Cs2MnF2I4 (I4/mmm)

This crystal was modelled from Cs2MnF2Cl4 (Fmmm; itself a constructed crystal) by replacing Cl by I.

How was it computed?
PBEsol: plane-wave DFT (VASP), gave the structure
MACE-MPA-0: machine-learned potential, relaxed for itself
GAM: plane-wave DFT (VASP), at the PBEsol geometry

Computing times, on virtual CPUs of a shared Intel Xeon server
Method | k-points | One run
PBEsol (VASP) | 5×5×5 | not given
GAM (VASP) | 5×5×5 | not given
HSE06 (VASP) | 3×3×3 | not given
MACE-MPA-0 | n/a | under 1 s on 1 CPU
PBEsol+DMFT (w2dynamics) | 6×6×6 | 13 min on 8 CPUs
One run is the wall time to compute the 9-atom cell from scratch, at fixed geometry with those k-points, plus any analysis of its bands, orbitals and charges, which differs between methods. DMFT's k-points and times are for primitive cells, which can have fewer atoms, and one run covers its bands and all the iterations of its loop.

A machine-learned potential finds that this structure, once disturbed, distorts and gains at least 98 meV per atom. PBEsol often misses the gap of magnetic compounds like this one. The formation energy's elemental references include the I2 molecule and antiferromagnetic fcc Mn. GAM is a nonseparable gradient functional of the Minnesota family, made for molecules, including those with transition metals. The density of states is a broadened average over interpolated bands, and can be 20% or more from the value at the Fermi level itself. The spins were started parallel, and another order may lie lower.

Where are the atoms?
The crystal is tetragonal (I4/mmm). Its primitive cell in extended XYZ format, in Å:
9
Lattice="0 5.4569 5.5196 5.4569 0 5.5196 5.4569 5.4569 0" pbc="T T T"
F 5.457 5.457 1.798
F 5.457 5.457 9.242
I 2.69 5.457 5.52
I 8.224 5.457 5.52
I 5.457 2.69 5.52
I 5.457 8.224 5.52
Mn 0 0 0
Cs 2.728 2.728 2.76
Cs 8.185 8.185 8.279

What does the calculation predict?
Property | PBEsol | MACE-MPA-0 | GAM
Formation energy (eV/atom) | −1.577 | n/a | n/a
Spin moment per atom (μB) | 0.35 | n/a | 0.35
Volume per atom (Å³) | 36.52 | 40.54 | n/a
Density of states at E_F (states/eV per atom) | 0.17 | n/a | 0.24

It has no band gap in PBEsol, and the states at the Fermi level are mainly I p. Dynamical mean-field theory (PBEsol+DMFT in w2dynamics; U = 6.8 eV and J = 0.76 eV on Mn d; a static U of 12 eV on F p and 3 eV on I p) describes the paramagnet at 600 K. Such results depend on U and J, and a gap is typically 0.6 eV off. The paramagnet is an insulator, whose states are 1% Mn d just below the gap and 42% just above. It has a gap of about 0.4 eV and unscreened d moments of up to 3.4 μB.

What is known of its stability?
At 0 K, MACE-MPA-0 finds it unstable against strain.